Relaxed crystal structures

Nb2VO4 (Cm), relaxed in r2SCAN+U:
{"group": "Cm", "cell": {"a": 11.1, "b": 2.92, "c": 5.01, "beta": 97.33}, "sites": [["V", "2a", 0.003, 0, 0], ["Nb", "2a", 0.2524, 0, 0.4147], ["Nb", "2a", 0.7498, 0, 0.9139], ["O", "2a", 0.1351, 0, 0.7208], ["O", "2a", 0.6274, 0, 0.2043], ["O", "2a", 0.3752, 0, 0.794], ["O", "2a", 0.8675, 0, 0.2726]]}

Nb3VO6 (C2221), relaxed in r2SCAN+U:
{"group": "C222_1", "cell": {"a": 5.049, "b": 8.742, "c": 10.42}, "sites": [["Nb", "4a", 0.1815, 0, 0], ["Nb", "8c", 0.1768, 0.3343, 0.9996], ["V", "4b", 0, 0.1666, 0.25], ["O", "8c", 0.1457, 0.0069, 0.3756], ["O", "8c", 0.1482, 0.326, 0.3752], ["O", "8c", 0.1713, 0.3327, 0.6236]]}

Nb2VO4 (Pbcn), relaxed in r2SCAN+U:
{"group": "Pbcn", "cell": {"a": 10.933, "b": 5.817, "c": 5.059}, "sites": [["V", "4c", 0, 0.1395, 0.25], ["Nb", "8d", 0.2531, 0.1251, 0.5782], ["O", "8d", 0.1273, 0.1148, 0.916], ["O", "8d", 0.1328, 0.6332, 0.9096]]}

Nb2VO4 (P1), relaxed in r2SCAN+U:
{"group": "P1", "cell": {"a": 6.668, "b": 6.769, "c": 6.661, "alpha": 72.9, "beta": 73.06, "gamma": 73.34}, "sites": [["V", "1a", 0.25, 0.25, 0.25], ["V", "1a", 0.6996, 0.7231, 0.7344], ["V", "1a", 0.8046, 0.511, 0.3829], ["Nb", "1a", 0.2698, 0.043, 0.8649], ["Nb", "1a", 0.8612, 0.2814, 0.0246], ["Nb", "1a", 0.0275, 0.8804, 0.277], ["Nb", "1a", 0.6766, 0.9438, 0.0992], ["Nb", "1a", 0.0966, 0.6959, 0.932], ["Nb", "1a", 0.9271, 0.0926, 0.692], ["O", "1a", 0.3979, 0.7282, 0.8262], ["O", "1a", 0.8058, 0.4174, 0.7126], ["O", "1a", 0.7148, 0.82, 0.4124], ["O", "1a", 0.5518, 0.2434, 0.1487], ["O", "1a", 0.1138, 0.5658, 0.2547], ["O", "1a", 0.231, 0.1512, 0.5571], ["O", "1a", 0.9267, 0.1978, 0.3374], ["O", "1a", 0.3288, 0.9471, 0.1848], ["O", "1a", 0.1753, 0.3384, 0.9509], ["O", "1a", 0.006, 0.7841, 0.6382], ["O", "1a", 0.6224, 0.0209, 0.7863], ["O", "1a", 0.7728, 0.6246, 0.0523]]}
